Relaxed structures from a DFT study of C on Se's site in free-standing monolayer 1T-ZrSe2

They can include metastable forms and reference structures, such as a clean host or a free molecule. Learned potentials proposed many of the starting structures, and made any amorphous part.

A slab (CSe71Zr36, charge +2), relaxed in r2SCAN+rVV10:
108
Lattice="22.7573 0 0 -11.3786 19.7084 0 0 0 19" pbc="T T F"
Se 20.627 0.962 7.638
Se 18.948 4.376 7.823
Se 11.367 17.513 7.82
Se 16.958 1.096 7.87
Se -1.915 14.224 7.938
Se 1.89 14.205 7.947
Se 7.53 17.427 7.867
Se -0.029 17.53 7.948
Se 3.75 17.496 7.92
Se 9.449 1.146 8.028
Se 13.221 1.116 7.968
Se 1.804 1.375 8.005
Se 0.196 4.152 8.007
Se 15.154 4.388 7.966
Se -1.804 7.572 8.023
Se 17.102 7.625 7.993
Se 13.272 7.663 8.034
Se -3.796 10.918 7.955
Se 0.022 10.902 7.969
Se 3.819 10.896 8.026
Se 7.595 10.926 8.05
Se 11.376 10.947 8.031
Se 15.166 10.946 7.992
Se -5.718 14.248 7.953
Se 5.678 14.18 7.964
Se 9.479 14.217 7.959
Se 13.258 14.285 7.987
Se -7.619 17.648 8.019
Se -3.823 17.564 7.968
Se 5.615 1.167 8.124
Se 7.584 4.41 8.146
Se 11.364 4.401 8.054
Se 1.92 7.565 8.125
Se 5.714 7.648 8.145
Se 9.477 7.662 8.106
Se 3.871 4.425 8.191
C 0.421 2.429 9.128
Zr 20.766 3.152 9.179
Zr 11.217 19.701 9.18
Zr 7.486 19.653 9.351
Zr 17.021 3.25 9.473
Zr 17.062 9.838 9.545
Zr -1.912 9.853 9.498
Zr -3.805 13.134 9.506
Zr -0.016 13.131 9.501
Zr 3.78 13.145 9.54
Zr 15.153 13.145 9.541
Zr -5.701 16.414 9.496
Zr -1.914 16.416 9.5
Zr 1.86 16.404 9.496
Zr 5.641 16.402 9.479
Zr 9.428 16.405 9.466
Zr -0.002 19.696 9.542
Zr 3.749 19.68 9.481
Zr 7.614 0.007 9.564
Zr 13.268 3.284 9.573
Zr -3.759 6.531 9.566
Zr 11.417 6.587 9.643
Zr 15.198 6.564 9.565
Zr 1.916 9.878 9.564
Zr 9.515 9.88 9.64
Zr 13.285 9.862 9.586
Zr 7.582 13.136 9.566
Zr 11.385 13.167 9.558
Zr -9.502 16.474 9.558
Zr 9.524 3.3 9.663
Zr 0.014 6.628 9.729
Zr 7.65 6.607 9.74
Zr 5.723 9.885 9.661
Zr -7.532 19.693 9.727
Zr 5.809 3.319 9.765
Zr 3.883 6.657 9.765
Zr 2.19 3.454 9.896
Se 19.064 2.138 10.923
Se 9.486 18.725 10.921
Se -1.875 5.196 10.983
Se 5.674 18.605 11.018
Se -9.713 18.772 10.983
Se 15.218 2.154 11.078
Se 17.104 5.402 11.082
Se -3.768 8.711 11.088
Se 15.203 8.751 11.129
Se -5.689 12.047 11.084
Se -1.911 12.024 11.069
Se 1.863 12.05 11.106
Se 13.281 12.08 11.126
Se -3.82 15.329 11.068
Se -0.028 15.314 11.067
Se 3.764 15.331 11.079
Se -7.618 15.377 11.084
Se 7.579 15.388 11.072
Se 11.333 15.398 11.076
Se -1.911 18.583 11.106
Se 1.882 18.588 11.08
Se 7.654 2.14 11.239
Se 11.424 2.154 11.16
Se 9.544 5.473 11.245
Se 13.325 5.455 11.156
Se -0.026 8.775 11.17
Se 3.784 8.845 11.238
Se 7.615 8.816 11.243
Se 11.419 8.785 11.19
Se 5.682 12.104 11.156
Se 9.489 12.1 11.15
Se -5.691 18.584 11.168
Se 5.739 5.505 11.318
Se 3.869 2.147 11.362
Se 1.896 5.561 11.362

A slab (CSe71Zr36, charge +2), relaxed in r2SCAN+rVV10:
108
Lattice="22.7573 0 0 -11.3786 19.7084 0 0 0 19" pbc="T T F"
Se 0 4.416 7.732
Se 3.97 4.504 7.84
Se 18.788 4.504 7.835
Se 1.874 1.109 7.92
Se 5.715 1.115 7.94
Se 17.04 1.113 7.933
Se 20.882 1.108 7.916
Se 11.379 17.319 7.87
Se 9.494 1.129 7.98
Se 13.26 1.128 7.977
Se 7.643 4.437 8.011
Se 11.377 4.432 8.044
Se 15.113 4.438 8.006
Se -1.874 7.656 7.994
Se 1.875 7.655 7.994
Se 5.753 7.71 8.038
Se 17.004 7.711 8.037
Se -3.833 10.943 8.016
Se -0.001 10.95 7.972
Se 3.832 10.942 8.014
Se -5.716 14.205 8.028
Se -1.909 14.226 7.98
Se 1.906 14.226 7.976
Se 5.715 14.204 8.021
Se -7.601 17.468 7.974
Se -3.794 17.512 7.959
Se -0.002 17.521 7.961
Se 3.791 17.512 7.952
Se 7.601 17.468 7.968
Se 9.501 7.698 8.108
Se 13.256 7.698 8.108
Se 7.616 10.948 8.093
Se 15.141 10.949 8.095
Se 11.379 10.95 8.133
Se 9.497 14.196 8.079
Se 13.261 14.197 8.082
Zr 11.378 19.421 9.215
Zr 2.199 3.348 9.319
Zr 20.559 3.348 9.314
C 0.001 3.464 9.352
Zr 5.804 3.299 9.528
Zr 16.952 3.3 9.518
Zr 3.843 6.626 9.53
Zr 18.916 6.625 9.529
Zr -1.922 9.896 9.519
Zr 1.92 9.897 9.518
Zr -0.001 13.148 9.536
Zr -5.661 16.426 9.533
Zr -1.885 16.425 9.531
Zr 1.884 16.425 9.527
Zr 5.66 16.427 9.524
Zr -7.551 19.686 9.459
Zr -3.771 19.702 9.508
Zr 0 19.704 9.53
Zr 3.772 19.702 9.503
Zr 7.551 19.687 9.455
Zr 9.513 3.291 9.591
Zr 13.243 3.29 9.586
Zr 0.001 6.684 9.635
Zr 5.705 9.868 9.648
Zr 17.052 9.868 9.649
Zr 7.572 13.114 9.649
Zr -3.788 13.16 9.57
Zr 3.787 13.16 9.565
Zr -9.423 16.347 9.629
Zr 9.421 16.347 9.625
Zr 7.614 6.591 9.657
Zr 11.379 6.584 9.68
Zr 15.144 6.591 9.656
Zr 9.492 9.859 9.707
Zr 13.264 9.859 9.707
Zr -7.572 13.113 9.654
Zr 11.378 13.126 9.705
Se 3.788 2.19 11.028
Se 18.969 2.19 11.02
Se -1.898 5.376 11.017
Se 1.898 5.378 11.02
Se -9.566 18.7 10.994
Se 9.562 18.699 10.992
Se 7.585 2.171 11.117
Se 11.38 2.164 11.143
Se 15.173 2.171 11.111
Se 5.664 5.457 11.129
Se 17.093 5.454 11.125
Se -3.758 8.745 11.138
Se 3.758 8.746 11.138
Se 0 8.777 11.132
Se -1.881 12.037 11.116
Se 1.881 12.038 11.114
Se -3.782 15.348 11.118
Se 0.001 15.334 11.101
Se 3.782 15.349 11.112
Se -5.706 18.639 11.074
Se -1.903 18.616 11.093
Se 1.903 18.615 11.089
Se 5.703 18.637 11.067
Se 9.477 5.449 11.206
Se 13.28 5.448 11.204
Se 7.564 8.759 11.235
Se 15.194 8.757 11.235
Se -5.657 12.064 11.192
Se 5.656 12.066 11.189
Se -7.554 15.37 11.178
Se 7.551 15.37 11.172
Se 11.377 15.372 11.188
Se 11.379 8.757 11.268
Se 9.461 12.064 11.252
Se 13.295 12.063 11.254

A slab (CSe71Zr36, charge +2), relaxed in r2SCAN+rVV10:
108
Lattice="22.7573 0 0 -11.3786 19.7084 0 0 0 19" pbc="T T F"
Se 1.936 1.069 7.727
Se 3.993 4.47 7.829
Se 11.396 17.299 7.846
Se 20.886 1.102 7.918
Se 0.002 4.353 7.902
Se 18.788 4.478 7.861
Se 1.93 7.681 7.924
Se 7.589 17.483 7.95
Se 5.674 1.077 7.997
Se 9.498 1.129 8.028
Se 13.264 1.13 8.038
Se 17.03 1.129 7.978
Se 7.661 4.411 8.04
Se -1.95 7.68 7.957
Se 5.772 7.688 8.006
Se -3.833 10.945 8.021
Se 3.833 10.949 7.979
Se -0.004 10.958 7.95
Se -5.715 14.205 8.023
Se -1.908 14.232 7.985
Se 1.902 14.237 7.97
Se 5.714 14.208 7.992
Se 9.503 14.156 8.022
Se 13.282 14.155 8.046
Se -7.582 17.54 8.001
Se -3.791 17.519 7.984
Se 0.001 17.533 7.993
Se 3.788 17.521 7.972
Se 11.394 4.404 8.102
Se 15.143 4.408 8.083
Se 9.522 7.665 8.112
Se 13.274 7.665 8.136
Se 17.024 7.673 8.074
Se 7.633 10.927 8.051
Se 11.398 10.919 8.116
Se 15.153 10.926 8.097
Zr 20.612 3.429 9.202
C 1.11 1.547 9.346
Zr 2.1 3.514 9.301
Zr 11.282 19.413 9.321
Zr -0.002 6.612 9.437
Zr 7.635 -0.001 9.533
Zr 5.759 3.296 9.527
Zr 3.864 6.662 9.515
Zr -1.882 9.878 9.52
Zr 1.901 9.876 9.496
Zr 0.008 13.148 9.532
Zr 3.79 13.141 9.539
Zr 9.436 16.315 9.54
Zr -5.664 16.383 9.53
Zr -1.887 16.419 9.549
Zr 1.892 16.413 9.545
Zr 5.673 16.408 9.521
Zr 13.299 16.353 9.537
Zr 3.781 19.683 9.545
Zr 7.55 19.689 9.463
Zr 16.972 3.271 9.626
Zr -3.83 6.659 9.614
Zr -5.706 9.879 9.649
Zr 5.709 9.878 9.59
Zr -3.772 13.133 9.57
Zr 7.575 13.109 9.603
Zr -7.489 19.652 9.637
Zr 0.016 19.695 9.583
Zr 9.5 3.291 9.656
Zr 13.246 3.286 9.663
Zr 7.617 6.581 9.657
Zr 11.387 6.577 9.711
Zr 15.16 6.576 9.703
Zr 9.494 9.846 9.685
Zr 13.273 9.843 9.711
Zr 11.383 13.104 9.669
Zr 15.176 13.12 9.656
Se 3.705 2.244 11.014
Se 19.086 2.224 10.989
Se -1.86 5.362 10.977
Se 1.891 5.469 11.008
Se 9.487 18.621 11.032
Se -9.567 18.663 11.024
Se 7.552 2.17 11.144
Se 5.656 5.463 11.123
Se 0.014 8.73 11.057
Se 3.773 8.765 11.108
Se -1.873 12.039 11.114
Se 1.893 12.032 11.092
Se -3.79 15.342 11.124
Se 0.004 15.322 11.111
Se 3.798 15.331 11.105
Se 7.57 15.338 11.13
Se -7.58 15.365 11.146
Se 11.378 15.361 11.139
Se -5.677 18.606 11.14
Se -1.91 18.603 11.129
Se 1.909 18.595 11.131
Se 5.722 18.617 11.083
Se 15.195 2.145 11.183
Se 11.38 2.154 11.202
Se 9.469 5.458 11.239
Se 17.11 5.456 11.182
Se -3.738 8.766 11.165
Se 7.559 8.766 11.207
Se -5.653 12.059 11.193
Se 5.665 12.053 11.151
Se 9.463 12.059 11.216
Se 13.287 12.061 11.243
Se 13.285 5.45 11.257
Se 11.377 8.76 11.273
Se 15.202 8.766 11.252

A slab (CSe71Zr36), relaxed in r2SCAN+rVV10:
108
Lattice="22.7573 0 0 -11.3786 19.7084 0 0 0 19" pbc="T T F"
Se 2.042 0.867 7.786
Se 3.683 4.316 7.846
Se -0.126 4.619 7.784
Se 5.741 1.047 7.943
Se 1.881 7.734 7.94
Se 9.506 1.084 8.018
Se 13.312 1.111 8.044
Se 7.563 4.357 7.961
Se 11.375 4.375 8.039
Se 18.884 4.441 7.999
Se -1.976 7.742 8.01
Se 5.659 7.657 7.96
Se 9.474 7.66 8.019
Se 7.58 10.95 8.04
Se -0.005 10.981 8.03
Se 3.796 10.976 8.017
Se -1.886 14.24 8.049
Se 1.916 14.25 8.04
Se 5.723 14.258 8.045
Se -7.559 17.411 8.013
Se 11.392 17.417 8.001
Se -3.769 17.499 8.033
Se 0.023 17.527 8.04
Se 3.835 17.543 8.045
Se 17.176 1.108 8.094
Se 21.111 1.238 8.121
Se 15.172 4.396 8.078
Se 13.264 7.666 8.073
Se 17.023 7.693 8.062
Se 11.374 10.94 8.074
Se 15.155 10.94 8.079
Se -3.82 10.969 8.064
Se -5.687 14.202 8.066
Se 9.497 14.227 8.081
Se 13.277 14.181 8.065
Se 7.652 17.606 8.095
Zr 1.553 3.088 9.239
Zr 5.572 3.26 9.444
Zr 3.715 6.48 9.441
Zr 7.521 6.532 9.521
Zr 0.002 6.607 9.486
Zr -7.555 19.691 9.489
Zr 7.586 0.005 9.588
Zr 11.382 0.01 9.602
Zr 15.192 0.03 9.599
C -0.376 1.973 9.554
Zr 9.442 3.277 9.572
Zr 13.271 3.293 9.622
Zr -1.927 3.515 9.551
Zr 11.338 6.555 9.604
Zr -3.837 6.661 9.599
Zr 5.663 9.825 9.573
Zr 9.449 9.827 9.605
Zr -5.704 9.879 9.648
Zr -1.884 9.888 9.599
Zr 1.902 9.853 9.585
Zr -3.774 13.15 9.624
Zr 3.804 13.138 9.602
Zr 7.592 13.132 9.624
Zr 0.019 13.157 9.608
Zr -9.425 16.34 9.601
Zr -5.653 16.417 9.602
Zr -1.871 16.431 9.61
Zr 1.93 16.443 9.6
Zr 5.728 16.427 9.6
Zr -11.195 19.569 9.552
Zr 18.992 0.018 9.748
Zr 17.089 3.317 9.651
Zr 15.14 6.571 9.654
Zr 13.248 9.84 9.654
Zr -7.572 13.114 9.65
Zr 11.364 13.112 9.656
Zr 9.522 16.43 9.654
Se 3.582 2.207 10.936
Se 1.806 5.286 10.934
Se 5.598 5.423 11.039
Se 7.491 2.215 11.088
Se 9.415 5.463 11.13
Se 3.767 8.665 11.086
Se 7.542 8.707 11.13
Se 0.011 8.769 11.127
Se -5.675 18.618 11.13
Se 11.346 2.199 11.157
Se 15.174 2.199 11.183
Se 19.047 2.281 11.178
Se 13.24 5.474 11.193
Se 17.074 5.511 11.199
Se -1.857 5.561 11.165
Se 11.338 8.736 11.187
Se -3.784 8.785 11.195
Se 15.16 8.766 11.213
Se 5.681 12.011 11.158
Se 9.464 12.014 11.195
Se 13.275 12.03 11.214
Se -5.673 12.053 11.216
Se -1.874 12.063 11.182
Se 1.919 12.051 11.161
Se -7.559 15.322 11.198
Se -3.765 15.337 11.184
Se 0.032 15.347 11.17
Se 7.594 15.327 11.184
Se 11.413 15.316 11.202
Se 3.828 15.351 11.162
Se -9.388 18.604 11.167
Se -1.878 18.629 11.162
Se 1.933 18.633 11.161
Se 5.725 18.635 11.204
Se 9.602 18.641 11.18

A slab (CSe71Zr36, net moment 2 μB), relaxed in r2SCAN+rVV10:
108
Lattice="22.7573 0 0 -11.3786 19.7084 0 0 0 19" pbc="T T F"
Se 1.973 1.052 7.864
Se 20.787 1.051 7.861
Se 3.796 4.381 7.929
Se 18.963 4.381 7.923
Se 0.002 4.466 7.862
Se 11.379 17.517 7.928
Se 5.71 1.086 7.967
Se 9.486 1.089 7.996
Se 13.271 1.088 7.993
Se 17.047 1.084 7.961
Se 7.593 4.377 7.973
Se 11.378 4.374 7.987
Se 15.164 4.377 7.967
Se -1.897 7.688 7.961
Se 1.9 7.688 7.964
Se 5.691 7.672 7.973
Se 9.483 7.666 7.977
Se 13.273 7.666 7.974
Se 17.067 7.673 7.966
Se 11.378 10.948 7.976
Se -3.789 10.957 7.992
Se 0.001 10.957 8
Se 3.79 10.956 7.996
Se 7.58 10.953 7.989
Se 15.177 10.953 7.985
Se -5.682 14.235 7.995
Se -1.894 14.236 8.009
Se 1.895 14.235 8.009
Se 5.682 14.234 7.995
Se 9.476 14.229 7.971
Se 13.281 14.23 7.971
Se -7.566 17.507 7.966
Se -3.786 17.516 8.003
Se 0 17.517 8.009
Se 3.787 17.514 8.001
Se 7.567 17.505 7.964
Zr 3.749 0.025 9.525
Zr 19.009 0.026 9.521
Zr 0 0.244 9.542
Zr -1.685 3.163 9.54
Zr 1.686 3.163 9.543
Zr 5.611 3.284 9.504
Zr 17.146 3.285 9.496
Zr -3.754 6.503 9.496
Zr 0 6.519 9.521
Zr 3.754 6.503 9.503
Zr 7.564 6.557 9.528
Zr 11.379 6.564 9.539
Zr 15.193 6.558 9.522
Zr -5.677 9.838 9.549
Zr 9.477 9.858 9.54
Zr 13.281 9.858 9.538
Zr 11.379 13.164 9.526
Zr -9.52 16.492 9.502
Zr 9.521 16.491 9.501
Zr 7.564 0.011 9.57
Zr 11.379 0.008 9.572
Zr 15.194 0.012 9.566
Zr 9.461 3.283 9.553
Zr 13.296 3.283 9.55
Zr -1.895 9.829 9.565
Zr 1.895 9.83 9.567
Zr 5.677 9.838 9.554
Zr -3.799 13.135 9.571
Zr 0 13.131 9.576
Zr 3.799 13.136 9.573
Zr -7.594 13.159 9.552
Zr 7.595 13.158 9.553
Zr -5.709 16.437 9.569
Zr -1.903 16.428 9.577
Zr 1.904 16.428 9.576
Zr 5.71 16.438 9.567
C 0 2.19 10.273
Se 3.76 2.186 11.085
Se 7.566 2.207 11.106
Se 11.38 2.201 11.121
Se 15.193 2.207 11.101
Se 18.996 2.187 11.079
Se -1.877 5.449 11.079
Se 1.876 5.449 11.083
Se 5.672 5.465 11.092
Se 9.476 5.482 11.109
Se 13.284 5.482 11.105
Se 17.086 5.465 11.085
Se -3.797 8.733 11.1
Se -0.001 8.75 11.112
Se 3.796 8.734 11.105
Se 15.17 8.749 11.105
Se 7.589 8.75 11.11
Se 11.38 8.76 11.106
Se -5.698 12.038 11.119
Se -1.901 12.039 11.132
Se 1.9 12.039 11.134
Se 5.699 12.039 11.123
Se 9.493 12.047 11.109
Se 13.266 12.046 11.107
Se -7.61 15.338 11.104
Se -3.799 15.327 11.134
Se 0.001 15.329 11.139
Se 3.8 15.328 11.134
Se 7.61 15.339 11.104
Se 11.379 15.349 11.091
Se -9.495 18.644 11.084
Se -5.697 18.618 11.115
Se -1.898 18.62 11.135
Se 1.9 18.62 11.133
Se 5.698 18.619 11.112
Se 9.494 18.645 11.082

A slab (CSe71Zr36, charge +1, net moment 1 μB), relaxed in r2SCAN+rVV10:
108
Lattice="22.7573 0 0 -11.3786 19.7084 0 0 0 19" pbc="T T F"
Se 20.733 0.914 7.791
Se 0.093 4.581 7.79
Se 19.047 4.332 7.89
Se 9.456 1.118 8.041
Se 13.257 1.1 8.023
Se 17.026 1.077 7.959
Se 3.891 4.449 7.954
Se 15.211 4.362 8.017
Se 17.102 7.639 8.016
Se -1.902 7.71 7.958
Se 1.966 7.728 7.983
Se 5.75 7.689 8.038
Se -3.806 10.962 8.022
Se 0 10.973 8.004
Se 3.826 10.962 8.028
Se -5.723 14.245 8.042
Se -1.918 14.246 8.021
Se 1.888 14.239 8.015
Se 5.695 14.199 8.029
Se 9.492 14.169 8.039
Se 7.566 17.427 7.984
Se 11.368 17.398 7.955
Se -3.829 17.539 8.032
Se -0.021 17.531 8.021
Se 3.773 17.507 8.005
Se 5.596 1.1 8.089
Se 1.677 1.222 8.097
Se 7.593 4.392 8.073
Se 11.393 4.378 8.06
Se 9.51 7.658 8.081
Se 13.3 7.65 8.061
Se 7.617 10.931 8.058
Se 11.398 10.928 8.082
Se 15.179 10.938 8.06
Se 13.268 14.221 8.074
Se -7.638 17.596 8.09
Zr -1.701 3.172 9.208
C 0.442 1.935 9.47
Zr 17.144 3.249 9.534
Zr 1.979 3.546 9.493
Zr -3.723 6.521 9.533
Zr 0.008 6.628 9.478
Zr 11.194 19.507 9.494
Zr 7.539 19.673 9.481
Zr 7.592 0.024 9.583
Zr 11.384 0.003 9.594
Zr 5.698 3.317 9.642
Zr 9.498 3.296 9.635
Zr 13.307 3.279 9.602
Zr 15.23 6.536 9.591
Zr 11.42 6.559 9.636
Zr 3.853 6.676 9.571
Zr -5.669 9.83 9.602
Zr 13.305 9.823 9.637
Zr -1.891 9.864 9.569
Zr 1.895 9.896 9.563
Zr 5.713 9.881 9.621
Zr -3.793 13.133 9.594
Zr 3.779 13.147 9.586
Zr 7.574 13.105 9.622
Zr 15.17 13.119 9.636
Zr -0.012 13.158 9.578
Zr 9.42 16.319 9.572
Zr -5.707 16.407 9.583
Zr -1.919 16.436 9.584
Zr 1.874 16.425 9.579
Zr 5.653 16.404 9.564
Zr 13.252 16.399 9.643
Zr 3.787 19.699 9.571
Zr 7.623 6.576 9.652
Zr 9.511 9.837 9.654
Zr 11.392 13.103 9.654
Zr -7.557 19.692 9.747
Se 19.191 2.193 10.96
Se -1.785 5.278 10.96
Se 15.254 2.184 11.124
Se 3.683 2.285 11.139
Se 17.161 5.421 11.109
Se 1.877 5.556 11.13
Se -3.746 8.691 11.123
Se 0.004 8.766 11.11
Se -1.903 12.05 11.147
Se 1.883 12.059 11.149
Se -0.02 15.34 11.147
Se 3.773 15.333 11.149
Se 1.887 18.616 11.148
Se 5.686 18.607 11.111
Se 9.402 18.59 11.131
Se -9.619 18.661 11.14
Se 7.575 2.193 11.18
Se 11.406 2.185 11.17
Se 5.679 5.509 11.181
Se 9.506 5.47 11.206
Se 13.331 5.453 11.174
Se 11.41 8.741 11.21
Se 15.218 8.722 11.174
Se 3.786 8.788 11.165
Se 7.59 8.768 11.204
Se -5.671 12.023 11.17
Se 9.476 12.036 11.205
Se 13.291 12.025 11.207
Se 5.672 12.053 11.185
Se -7.593 15.336 11.181
Se -3.817 15.348 11.152
Se 7.557 15.32 11.166
Se 11.344 15.321 11.183
Se -5.707 18.624 11.208
Se -1.926 18.625 11.152

A slab (CSe71Zr36, charge +2), relaxed in HSE06:
108
Lattice="22.7534 0 0 -11.3767 19.705 0 0 0 19" pbc="T T F"
Se 20.623 0.96 7.642
Se 18.951 4.373 7.822
Se 11.367 17.512 7.824
Se 16.96 1.095 7.87
Se -1.914 14.221 7.937
Se 1.892 14.202 7.943
Se 7.533 17.425 7.87
Se -0.028 17.526 7.943
Se 3.754 17.493 7.917
Se 9.447 1.146 8.026
Se 13.221 1.116 7.963
Se 1.788 1.382 8.002
Se 0.195 4.133 8.003
Se 15.155 4.388 7.963
Se -1.799 7.572 8.026
Se 17.101 7.624 7.991
Se 13.271 7.663 8.035
Se -3.794 10.917 7.955
Se 0.024 10.899 7.969
Se 3.821 10.892 8.026
Se 11.375 10.946 8.036
Se 15.164 10.945 7.995
Se -5.716 14.246 7.956
Se 5.681 14.176 7.964
Se 9.481 14.215 7.964
Se 13.257 14.283 7.991
Se -7.615 17.646 8.026
Se -3.822 17.56 7.97
Se 5.614 1.164 8.128
Se 7.583 4.409 8.146
Se 11.363 4.401 8.052
Se 1.918 7.563 8.129
Se 5.714 7.646 8.146
Se 9.477 7.662 8.108
Se 7.597 10.925 8.053
Se 3.869 4.423 8.193
C 0.425 2.43 9.116
Zr 20.765 3.149 9.18
Zr 11.214 19.698 9.182
Zr 7.485 19.648 9.355
Zr 17.019 3.248 9.467
Zr 17.061 9.836 9.542
Zr -1.912 9.853 9.497
Zr -3.802 13.132 9.505
Zr -0.014 13.128 9.495
Zr 3.782 13.143 9.535
Zr 15.152 13.142 9.543
Zr -5.697 16.408 9.499
Zr -1.911 16.413 9.495
Zr 1.861 16.401 9.487
Zr 5.642 16.398 9.476
Zr 9.427 16.401 9.467
Zr 0.001 19.693 9.534
Zr 3.749 19.676 9.475
Zr 7.618 0.007 9.562
Zr 13.267 3.284 9.566
Zr -3.757 6.529 9.558
Zr 11.417 6.586 9.641
Zr 15.198 6.562 9.561
Zr 1.92 9.878 9.561
Zr 9.516 9.878 9.641
Zr 13.285 9.86 9.587
Zr 7.582 13.133 9.567
Zr 11.385 13.165 9.561
Zr -9.499 16.471 9.558
Zr 9.525 3.3 9.658
Zr 0.016 6.634 9.734
Zr 7.651 6.606 9.738
Zr 5.724 9.883 9.659
Zr -7.522 19.687 9.733
Zr 5.81 3.32 9.762
Zr 3.885 6.655 9.763
Zr 2.184 3.449 9.89
Se 19.061 2.14 10.919
Se 9.488 18.723 10.919
Se -1.873 5.196 10.978
Se 5.671 18.601 11.013
Se -9.709 18.77 10.979
Se 15.217 2.154 11.068
Se 17.105 5.401 11.075
Se 13.326 5.453 11.149
Se -3.765 8.709 11.082
Se 15.204 8.747 11.124
Se -5.684 12.044 11.08
Se -1.907 12.022 11.063
Se 1.864 12.047 11.098
Se 9.489 12.098 11.149
Se 13.281 12.077 11.125
Se -3.815 15.326 11.064
Se -0.024 15.312 11.058
Se 3.763 15.328 11.07
Se -7.614 15.374 11.082
Se 7.579 15.386 11.069
Se 11.334 15.397 11.075
Se -1.907 18.58 11.099
Se 1.883 18.584 11.07
Se 7.655 2.141 11.233
Se 11.425 2.154 11.151
Se 9.544 5.471 11.239
Se -0.024 8.776 11.169
Se 3.785 8.843 11.233
Se 7.614 8.813 11.24
Se 11.42 8.782 11.188
Se 5.681 12.101 11.151
Se -5.685 18.581 11.169
Se 5.74 5.503 11.313
Se 3.868 2.149 11.358
Se 1.897 5.558 11.357

A slab (CSe71Zr36, charge +2), relaxed in HSE06:
108
Lattice="22.7534 0 0 -11.3767 19.705 0 0 0 19" pbc="T T F"
Se -0.002 4.411 7.733
Se 3.971 4.508 7.848
Se 1.865 1.105 7.934
Se 5.715 1.112 7.944
Se 17.038 1.112 7.947
Se 20.888 1.106 7.937
Se 18.782 4.508 7.85
Se 11.376 17.301 7.871
Se 9.495 1.125 7.99
Se 13.259 1.125 7.991
Se 7.643 4.434 8.017
Se 15.111 4.434 8.019
Se -1.872 7.655 8.014
Se 1.871 7.655 8.014
Se -3.829 10.939 8.028
Se 0 10.949 7.989
Se 3.829 10.939 8.028
Se -5.712 14.199 8.033
Se -1.907 14.223 7.992
Se 1.907 14.223 7.993
Se 5.712 14.199 8.034
Se -7.597 17.459 7.976
Se -3.79 17.507 7.966
Se 0 17.516 7.975
Se 3.791 17.507 7.968
Se 7.597 17.46 7.979
Se 11.377 4.426 8.053
Se 5.748 7.706 8.05
Se 9.498 7.691 8.115
Se 13.255 7.69 8.115
Se 17.005 7.706 8.051
Se 7.612 10.942 8.101
Se 11.377 10.941 8.136
Se 15.141 10.942 8.1
Se 9.493 14.186 8.083
Se 13.26 14.186 8.082
Zr 11.377 19.39 9.222
Zr 2.199 3.352 9.316
Zr 20.556 3.354 9.319
C 0.001 3.471 9.342
Zr 5.809 3.297 9.528
Zr 16.945 3.298 9.53
Zr 3.841 6.624 9.548
Zr 18.913 6.624 9.549
Zr -1.924 9.9 9.534
Zr 1.924 9.9 9.533
Zr 0 13.146 9.548
Zr -5.66 16.422 9.535
Zr -1.884 16.421 9.541
Zr 1.884 16.422 9.542
Zr 5.66 16.423 9.537
Zr -7.553 19.679 9.457
Zr -3.771 19.696 9.51
Zr 0 19.698 9.541
Zr 3.772 19.697 9.513
Zr 7.553 19.681 9.461
Zr 9.513 3.287 9.596
Zr 13.24 3.287 9.597
Zr -3.789 13.159 9.577
Zr 3.789 13.159 9.578
Zr -9.417 16.33 9.626
Zr 9.417 16.331 9.627
Zr 7.613 6.588 9.664
Zr 11.377 6.58 9.683
Zr 15.141 6.588 9.665
Zr 0 6.7 9.656
Zr 5.704 9.862 9.656
Zr 9.492 9.853 9.708
Zr 13.261 9.854 9.708
Zr 17.049 9.862 9.656
Zr 7.569 13.104 9.655
Zr 11.376 13.117 9.704
Zr 15.185 13.104 9.653
Se 3.785 2.19 11.019
Se 18.969 2.191 11.021
Se -1.895 5.372 11.023
Se 1.895 5.371 11.021
Se -9.562 18.682 10.993
Se 9.563 18.682 10.994
Se 7.582 2.169 11.118
Se 11.376 2.163 11.149
Se 15.17 2.169 11.12
Se 5.666 5.451 11.133
Se 17.087 5.452 11.135
Se -3.761 8.748 11.149
Se 3.76 8.747 11.148
Se 0 8.781 11.15
Se -1.882 12.037 11.125
Se 1.881 12.037 11.125
Se -3.784 15.344 11.121
Se 0 15.332 11.11
Se 3.783 15.344 11.123
Se -5.707 18.633 11.072
Se -1.905 18.613 11.097
Se 1.904 18.613 11.099
Se 5.707 18.633 11.074
Se 9.476 5.446 11.208
Se 13.276 5.446 11.209
Se 7.565 8.754 11.238
Se 15.189 8.755 11.238
Se -5.658 12.062 11.195
Se 5.658 12.061 11.195
Se -7.552 15.362 11.175
Se 7.552 15.362 11.177
Se 11.377 15.36 11.184
Se 11.377 8.753 11.267
Se 9.461 12.056 11.251
Se 13.292 12.056 11.251
